Relaxed structures: P6/mmm BaAg5(0001) on Pm-3m CuAu3(111)

1 cell of BaAg5(0001) on 1 of CuAu3(111), with [2-1-10] along [10-1]; the film is strained by −2.9% and −2.9% in the plane and +2.9% along its normal. The learned potential PET-MAD placed the film on the substrate, for up to three pairs of terminations. DFT then relaxed up to 6 Å on each side of the interface, with the rest of the substrate held and the rest of the film rigid, and the same atoms of each slab alone.

The interface (15 Ag, 15 Au, 3 Ba and 5 Cu atoms), relaxed in r2SCAN+rVV10:
38
Lattice="5.6551 0 0 -2.8276 4.8975 0 0 0 38.4" pbc="T T F"
Au 1.398 0.812 7.361
Au 4.26 0.805 7.36
Au 2.833 3.287 7.361
Cu 0.002 3.27 7.539
Au 2.827 0.01 9.74
Cu 5.649 0.004 9.713
Au 1.422 2.447 9.739
Au 4.235 2.446 9.74
Au 0 1.633 12.039
Cu 2.827 1.633 12.039
Au -1.414 4.081 12.039
Au 1.414 4.081 12.039
Au 1.408 0.817 14.329
Au 4.235 0.818 14.335
Cu -0.006 3.267 14.329
Au 2.822 3.265 14.329
Cu 5.637 0.005 16.622
Au 2.808 0.014 16.661
Au 1.397 2.453 16.652
Au 4.215 2.452 16.661
Ag -0.007 1.611 18.926
Ag -1.44 4.091 18.924
Ag 1.424 4.089 18.926
Ba 2.824 1.628 20.983
Ag -0.022 3.271 21.251
Ag -2.811 4.882 21.261
Ag -0.003 1.628 23.56
Ag -1.415 4.076 23.57
Ag 1.411 4.077 23.56
Ba 2.823 1.63 25.895
Ag -0.005 3.262 25.895
Ag 2.822 4.894 25.895
Ag 0 1.63 28.22
Ag -1.414 4.085 28.216
Ag 1.412 4.079 28.224
Ag -0.002 0.009 30.526
Ag -0.016 3.266 30.524
Ba 2.818 1.635 31.049

The strained slab of P6/mmm BaAg5(0001) alone (15 Ag and 3 Ba atoms), relaxed in r2SCAN+rVV10:
18
Lattice="5.6551 0 0 -2.8276 4.8975 0 0 0 25.6" pbc="T T F"
Ag -1.41 4.071 6.749
Ag 0.004 1.622 6.756
Ag 1.418 4.071 6.756
Ba 2.832 1.623 8.842
Ag -0.008 3.262 9.062
Ag -2.811 4.88 9.062
Ag 0.006 1.622 11.36
Ag -1.408 4.071 11.367
Ag 1.419 4.071 11.36
Ba 2.835 1.622 13.701
Ag 0.007 3.254 13.701
Ag -2.82 4.887 13.701
Ag 0.012 1.622 16.026
Ag -1.401 4.077 16.022
Ag 1.425 4.071 16.03
Ag 0.01 0.002 18.332
Ag -0.004 3.258 18.33
Ba 2.831 1.628 18.855

The interface (15 Ag, 15 Au, 3 Ba and 5 Cu atoms), relaxed in r2SCAN+rVV10:
38
Lattice="5.6551 0 0 -2.8276 4.8975 0 0 0 38.4" pbc="T T F"
Au 1.398 0.812 7.496
Au 4.26 0.805 7.495
Au 2.833 3.287 7.495
Cu 0.002 3.27 7.673
Cu 5.649 0.004 9.847
Au 2.827 0.01 9.875
Au 1.422 2.447 9.873
Au 4.235 2.446 9.874
Au 0 1.633 12.174
Cu 2.827 1.633 12.174
Au -1.414 4.081 12.174
Au 1.414 4.081 12.174
Au 4.201 0.839 14.45
Au 1.42 0.837 14.458
Au 2.809 3.247 14.458
Cu -0.014 3.271 14.538
Cu 5.625 0.015 16.447
Au 2.805 0.009 16.916
Au 1.362 2.461 16.91
Au 4.207 2.483 16.916
Ag 2.794 1.648 19.264
Ag -0.028 3.277 19.274
Ba 5.622 0.015 19.372
Ag 2.8 0.009 21.614
Ag 1.387 2.458 21.62
Ag 4.214 2.458 21.614
Ba 5.633 0.004 23.97
Ag 2.783 1.649 23.951
Ag -0.001 3.256 23.953
Ag 2.806 0.003 26.293
Ag 1.392 2.454 26.293
Ag 4.218 2.453 26.294
Ag 2.804 1.64 28.598
Ag -0.017 3.272 28.599
Ba 5.635 0.005 28.761
Ag 2.799 0.006 30.92
Ag 1.386 2.456 30.922
Ag 4.213 2.454 30.919

The strained slab of P6/mmm BaAg5(0001) alone (15 Ag and 3 Ba atoms), relaxed in r2SCAN+rVV10:
18
Lattice="5.6551 0 0 -2.8276 4.8975 0 0 0 25.6" pbc="T T F"
Ba 5.636 0.008 6.735
Ag 2.796 1.647 7.295
Ag -0.006 3.265 7.295
Ag 2.808 0.005 9.575
Ag 1.394 2.454 9.577
Ag 4.222 2.454 9.574
Ba 5.634 0.004 11.815
Ag 2.792 1.645 11.902
Ag -0.006 3.26 11.902
Ag 2.807 0.002 14.231
Ag 1.393 2.454 14.231
Ag 4.218 2.452 14.232
Ag 2.805 1.639 16.536
Ag -0.016 3.272 16.537
Ba 5.635 0.004 16.699
Ag 2.8 0.005 18.858
Ag 1.387 2.455 18.859
Ag 4.214 2.453 18.857
